Relaxed structures from a DFT study of gaseous SnCl4(NHMe2); name: tetrachloro(dimethylamine)tin

They can include metastable forms and fragments. An ion may have rearranged or come apart. Learned potentials proposed many of the starting structures.

The neutral form of SnCl4(NHMe2) (2 C, 4 Cl, 7 H, 1 N and 1 Sn atoms, singlet), relaxed in ωB97X-D3(BJ):
15
pbc="F F F"
Sn 1.841 0.244 -0.016
Cl 1.599 1.898 1.596
Cl 1.676 1.071 -2.179
Cl 4.163 0.143 0.049
Cl 1.531 -2.007 0.464
C -1.123 0.004 1.224
N -0.485 0.303 -0.076
C -1.075 -0.519 -1.153
H -0.911 -1.041 1.485
H -0.71 0.661 1.998
H -2.213 0.147 1.159
H -0.639 1.285 -0.295
H -2.166 -0.372 -1.195
H -0.63 -0.242 -2.115
H -0.86 -1.575 -0.946

The cation of SnCl4(NHMe2) (2 C, 4 Cl, 7 H, 1 N and 1 Sn atoms, charge +1, doublet), relaxed in ωB97X-D3(BJ):
15
pbc="F F F"
Sn 1.019 0.417 2.921
Cl 0.352 -0.873 4.641
Cl 2.577 1.956 3.445
Cl -0.82 1.472 1.99
Cl 1.728 -0.878 1.159
C 0.335 0.631 -1.913
N -0.554 0.051 -0.951
C -1.273 -1.171 -1.161
H 1.039 1.308 -1.414
H -0.273 1.21 -2.638
H 0.857 -0.164 -2.468
H -0.664 0.522 -0.043
H -2.276 -1.09 -0.715
H -0.732 -1.976 -0.622
H -1.316 -1.415 -2.23

The anion of SnCl4(NHMe2) (2 C, 4 Cl, 7 H, 1 N and 1 Sn atoms, charge -1, doublet), relaxed in ωB97X-D3(BJ):
15
pbc="F F F"
Sn 1.94 0.168 0.183
Cl 1.391 2.508 1.062
Cl 1.917 0.735 -2.144
Cl 4.382 0.173 0.416
Cl 1.523 -2.31 -0.022
C -1.106 -0.083 1.274
N -0.558 0.288 -0.027
C -1.185 -0.414 -1.142
H -0.878 -1.143 1.463
H -0.626 0.528 2.053
H -2.202 0.064 1.326
H -0.597 1.295 -0.149
H -2.282 -0.259 -1.162
H -0.745 -0.061 -2.084
H -0.972 -1.488 -1.047

The neutral form of SnCl3(NHMe2) (2 C, 3 Cl, 7 H, 1 N and 1 Sn atoms, doublet), relaxed in ωB97X-D3(BJ):
14
pbc="F F F"
Sn 0.902 1.679 -0.854
Cl 2.111 2.079 1.196
Cl 2.216 0.312 -2.304
Cl -1.448 2.028 -1.347
C -0.404 -1.212 -0.74
N 0.236 -0.236 0.167
C -0.602 0.024 1.358
H -1.337 -0.774 -1.12
H 0.266 -1.423 -1.582
H -0.631 -2.145 -0.199
H 1.13 -0.612 0.479
H -0.075 0.71 2.032
H -1.542 0.486 1.028
H -0.822 -0.917 1.885

The cation of SnCl3(NHMe2) (2 C, 3 Cl, 7 H, 1 N and 1 Sn atoms, charge +1, singlet), relaxed in ωB97X-D3(BJ):
14
pbc="F F F"
Sn -0.621 -0.612 1.631
Cl 1.159 -1.085 2.926
Cl -2.041 0.92 2.47
Cl -1.586 -2.378 0.621
C 1.307 -0.432 -0.694
N 0.268 0.42 -0.038
C -0.78 0.88 -0.999
H 2.074 -0.706 0.043
H 1.768 0.124 -1.522
H 0.824 -1.338 -1.084
H 0.732 1.246 0.344
H -1.306 0 -1.394
H -0.306 1.426 -1.826
H -1.491 1.536 -0.479

The anion of SnCl3(NHMe2) (2 C, 3 Cl, 7 H, 1 N and 1 Sn atoms, charge -1, singlet), relaxed in ωB97X-D3(BJ):
14
pbc="F F F"
Sn 0.806 1.93 -0.674
Cl 2.705 1.122 1.283
Cl 1.879 0.728 -2.526
Cl -1.64 1.788 -1.611
C -0.302 -1.191 -0.7
N 0.193 -0.158 0.212
C -0.702 0.075 1.35
H -1.245 -0.847 -1.148
H 0.429 -1.34 -1.505
H -0.468 -2.144 -0.162
H 1.123 -0.384 0.571
H -0.221 0.786 2.037
H -1.646 0.499 0.978
H -0.91 -0.863 1.897
